Relaxed crystal structures

Dy12Ge5S28 (P1), relaxed in r2SCANh:
{"group": "P1", "cell": {"a": 9.739, "b": 11.344, "c": 11.359, "alpha": 95.83, "beta": 115.38, "gamma": 115.4}, "sites": [["Dy", "1a", 0, 0, 0], ["Dy", "1a", 0.0127, 0.663, 0.8823], ["Dy", "1a", 0.0508, 0.4735, 0.5589], ["Dy", "1a", 0.2682, 0.4231, 0.0585], ["Dy", "1a", 0.3169, 0.2369, 0.7559], ["Dy", "1a", 0.3348, 0.9031, 0.638], ["Dy", "1a", 0.4746, 0.1194, 0.3555], ["Dy", "1a", 0.5032, 0.5096, 0.5255], ["Dy", "1a", 0.5227, 0.9609, 0.0414], ["Dy", "1a", 0.8064, 0.9422, 0.5988], ["Dy", "1a", 0.8139, 0.38, 0.1029], ["Dy", "1a", 0.8329, 0.7694, 0.2698], ["Ge", "1a", 0.0767, 0.1993, 0.3975], ["Ge", "1a", 0.3268, 0.77, 0.3174], ["Ge", "1a", 0.5794, 0.6974, 0.9011], ["Ge", "1a", 0.6232, 0.4121, 0.2797], ["Ge", "1a", 0.8185, 0.2805, 0.8053], ["S", "1a", -0.01, 0.2067, 0.5472], ["S", "1a", 0.0567, 0.4381, 0.8097], ["S", "1a", 0.0425, 0.9322, 0.5421], ["S", "1a", 0.0879, 0.1379, 0.8432], ["S", "1a", 0.1331, 0.3981, 0.3603], ["S", "1a", 0.1366, 0.587, 0.1267], ["S", "1a", 0.1946, 0.725, 0.7466], ["S", "1a", 0.2103, 0.8897, 0.3559], ["S", "1a", 0.2463, 0.9264, 0.0627], ["S", "1a", 0.3137, 0.2512, 0.2135], ["S", "1a", 0.3451, 0.2288, 0.5187], ["S", "1a", 0.3909, 0.5045, 0.7193], ["S", "1a", 0.4325, 0.736, 0.517], ["S", "1a", 0.4831, 0.1096, 0.8725], ["S", "1a", 0.4921, 0.7039, 0.0515], ["S", "1a", 0.5377, 0.4216, 0.0427], ["S", "1a", 0.5745, 0.9189, 0.3266], ["S", "1a", 0.5703, 0.5928, 0.3238], ["S", "1a", 0.6317, 0.8939, 0.86], ["S", "1a", 0.6363, 0.0919, 0.6218], ["S", "1a", 0.6845, 0.2239, 0.2413], ["S", "1a", 0.7127, 0.4112, 0.8364], ["S", "1a", 0.7144, 0.4046, 0.5058], ["S", "1a", 0.811, 0.7502, 0.7231], ["S", "1a", 0.8489, 0.7319, 0.0298], ["S", "1a", 0.8903, 0.0179, 0.2051], ["S", "1a", 0.9286, 0.2387, 0.0022], ["S", "1a", 0.9193, 0.5729, 0.3422]]}

Mg3MoN4 (Pmn21), relaxed in r2SCANh:
{"group": "Pmn2_1", "cell": {"a": 6.712, "b": 5.803, "c": 5.217}, "sites": [["Mg", "2a", 0, 0.1611, 0], ["Mg", "4b", 0.2476, 0.3309, 0.4993], ["Mo", "2a", 0, 0.8292, 0.4903], ["N", "2a", 0, 0.1344, 0.5965], ["N", "2a", 0, 0.8265, 0.1386], ["N", "4b", 0.2301, 0.6777, 0.5973]]}

MgHgSe2 (Pmn21), relaxed in r2SCANh:
{"group": "Pmn2_1", "cell": {"a": 4.292, "b": 8.519, "c": 6.048}, "sites": [["Mg", "2a", 0, 0.1227, 0], ["Hg", "2a", 0, 0.6326, 0.005], ["Se", "2a", 0, 0.3697, 0.244], ["Se", "2a", 0, 0.8858, 0.265]]}

MgHgSe2 (I-42d), relaxed in r2SCANh:
{"group": "I-42d", "cell": {"a": 6.031, "c": 12.159}, "sites": [["Mg", "4a", 0, 0, 0], ["Hg", "4b", 0, 0, 0.5], ["Se", "8d", 0.2354, 0.25, 0.125]]}

Cd3PI3 (Pm), relaxed in r2SCANh:
{"group": "Pm", "cell": {"a": 7.373, "b": 4.466, "c": 7.771, "beta": 90.13}, "sites": [["Cd", "1a", 0, 0, 0], ["Cd", "1a", 0.4618, 0, 0.7446], ["Cd", "1b", 0.0393, 0.5, 0.5897], ["P", "1a", 0.1274, 0, 0.7053], ["I", "1a", 0.626, 0, 0.0721], ["I", "1b", 0.1329, 0.5, 0.2117], ["I", "1b", 0.631, 0.5, 0.5574]]}

In2GeS (I-42d), relaxed in r2SCANh:
{"group": "I-42d", "cell": {"a": 5.993, "c": 12.282}, "sites": [["In", "8d", 0.2417, 0.25, 0.125], ["Ge", "4a", 0, 0, 0], ["S", "4b", 0, 0, 0.5]]}
